Relaxed structures: Fm-3m LiCl(100) on Fm-3m Rb2PbCl6(100)

4 cells of LiCl(100) on 1 of Rb2PbCl6(100), with [01-1] along [011]; the film is strained by −0.2% and −0.2% in the plane and +0.4% along its normal. The learned potential PET-MAD placed the film on the substrate, for up to three pairs of terminations. DFT then relaxed up to 6 Å on each side of the interface, with the rest of the substrate held and the rest of the film rigid, and the same atoms of each slab alone.

The interface (62 Cl, 32 Li, 5 Pb and 10 Rb atoms), relaxed in r2SCAN+rVV10:
109
Lattice="7.1708 0 0 0 7.1708 0 0 0 60.48" pbc="T T F"
Cl 7.168 7.163 7.193
Rb 7.162 3.581 7.733
Cl 1.781 1.792 9.789
Cl 5.391 1.794 9.797
Cl 1.781 5.362 9.792
Cl 5.391 5.365 9.8
Pb 0.002 7.164 9.753
Cl 0.008 7.168 12.296
Rb 3.591 7.167 12.313
Rb 0.004 3.58 12.398
Cl 3.583 3.583 12.356
Cl 1.794 1.794 14.897
Cl 5.377 1.794 14.897
Pb 3.585 3.585 14.897
Cl 1.794 5.377 14.897
Cl 5.377 5.377 14.897
Cl 0 0 17.434
Rb 3.585 0 17.432
Rb 0 3.585 17.432
Cl 3.585 3.585 17.431
Pb 0 0 19.968
Cl 1.791 1.791 19.968
Cl 5.379 1.791 19.968
Cl 1.791 5.379 19.968
Cl 5.379 5.379 19.968
Cl 0 0 22.501
Rb 3.585 0 22.503
Rb 0 3.585 22.503
Cl 3.585 3.585 22.505
Cl 1.794 1.794 25.038
Cl 5.377 1.794 25.038
Pb 3.585 3.585 25.038
Cl 1.794 5.377 25.038
Cl 5.377 5.377 25.038
Rb 0.009 3.584 27.546
Cl 3.566 3.59 27.576
Cl 0.058 7.154 27.6
Rb 3.586 7.167 27.612
Cl 5.384 1.805 30.043
Pb 7.16 0.001 30.135
Cl 5.378 5.374 30.078
Cl 1.764 1.801 30.171
Cl 1.757 5.366 30.2
Rb 7.062 3.564 32.303
Cl 7.031 0.034 32.718
Li 7.081 0.121 35.239
Cl 1.689 1.97 35.333
Cl 5.286 1.971 35.341
Li 3.491 0.129 35.45
Cl 1.696 5.464 35.361
Cl 5.279 5.463 35.367
Li 3.487 3.718 35.553
Li 7.074 3.731 35.72
Cl 3.486 0.136 37.93
Cl 7.073 0.134 37.92
Li 1.691 1.903 37.903
Li 5.283 1.903 37.903
Li 1.694 5.533 37.905
Li 5.279 5.533 37.906
Cl 3.486 3.713 37.978
Cl 7.073 3.715 38.029
Li 3.487 0.132 40.501
Li 7.073 0.132 40.501
Cl 1.695 1.925 40.501
Cl 5.28 1.925 40.501
Li 3.487 3.717 40.501
Li 7.073 3.717 40.501
Cl 1.695 5.51 40.501
Cl 5.28 5.51 40.501
Cl 3.487 0.132 43.052
Cl 7.073 0.132 43.052
Li 1.695 1.925 43.052
Li 5.28 1.925 43.052
Cl 3.487 3.717 43.052
Cl 7.073 3.717 43.052
Li 1.695 5.51 43.052
Li 5.28 5.51 43.052
Li 3.487 0.132 45.603
Li 7.073 0.132 45.603
Cl 1.695 1.925 45.603
Cl 5.28 1.925 45.603
Li 3.487 3.717 45.603
Li 7.073 3.717 45.603
Cl 1.695 5.51 45.603
Cl 5.28 5.51 45.603
Cl 3.487 0.132 48.154
Cl 7.073 0.132 48.154
Li 1.695 1.925 48.154
Li 5.28 1.925 48.154
Cl 3.487 3.717 48.154
Cl 7.073 3.717 48.154
Li 1.695 5.51 48.154
Li 5.28 5.51 48.154
Li 3.496 0.138 50.743
Li 7.081 0.138 50.743
Cl 1.695 1.922 50.677
Cl 5.28 1.922 50.677
Li 3.496 3.723 50.743
Li 7.081 3.723 50.743
Cl 1.695 5.508 50.677
Cl 5.28 5.508 50.677
Li 1.697 1.928 53.11
Li 5.283 1.928 53.11
Li 1.697 5.513 53.11
Li 5.283 5.513 53.11
Cl 3.49 0.13 53.286
Cl 7.076 0.13 53.286
Cl 3.49 3.715 53.286
Cl 7.076 3.715 53.286

The strained slab of Fm-3m LiCl(100) alone (32 Cl and 32 Li atoms), relaxed in r2SCAN+rVV10:
64
Lattice="7.1708 0 0 0 7.1708 0 0 0 32" pbc="T T F"
Cl 1.691 1.921 7.041
Cl 5.276 1.926 7.04
Cl 1.691 5.509 7.04
Cl 5.274 5.51 7.039
Li 3.488 0.135 7.225
Li 7.075 0.135 7.225
Li 3.485 3.717 7.228
Li 7.068 3.725 7.234
Li 1.687 1.923 9.57
Li 5.277 1.931 9.57
Cl 7.069 3.719 9.649
Li 1.693 5.516 9.573
Li 5.272 5.517 9.571
Cl 3.483 0.133 9.652
Cl 7.069 0.133 9.654
Cl 3.483 3.718 9.65
Li 3.482 0.135 12.175
Li 7.068 0.135 12.175
Cl 1.689 1.927 12.175
Cl 5.275 1.927 12.175
Li 3.482 3.72 12.175
Li 7.068 3.72 12.175
Cl 1.689 5.513 12.175
Cl 5.275 5.513 12.175
Cl 3.482 0.135 14.726
Cl 7.068 0.135 14.726
Li 1.689 1.927 14.726
Li 5.275 1.927 14.726
Cl 3.482 3.72 14.726
Cl 7.068 3.72 14.726
Li 1.689 5.513 14.726
Li 5.275 5.513 14.726
Li 3.482 0.135 17.277
Li 7.068 0.135 17.277
Cl 1.689 1.927 17.277
Cl 5.275 1.927 17.277
Li 3.482 3.72 17.277
Li 7.068 3.72 17.277
Cl 1.689 5.513 17.277
Cl 5.275 5.513 17.277
Cl 3.482 0.135 19.828
Cl 7.068 0.135 19.828
Li 1.689 1.927 19.828
Li 5.275 1.927 19.828
Cl 3.482 3.72 19.828
Cl 7.068 3.72 19.828
Li 1.689 5.513 19.828
Li 5.275 5.513 19.828
Li 3.491 0.14 22.417
Li 7.076 0.14 22.417
Cl 1.689 1.925 22.351
Cl 5.275 1.925 22.351
Li 3.491 3.726 22.417
Li 7.076 3.726 22.417
Cl 1.689 5.51 22.351
Cl 5.275 5.51 22.351
Li 1.692 1.93 24.784
Li 5.278 1.93 24.784
Li 1.692 5.515 24.784
Li 5.278 5.515 24.784
Cl 3.485 0.132 24.961
Cl 7.071 0.132 24.961
Cl 3.485 3.717 24.961
Cl 7.071 3.717 24.961
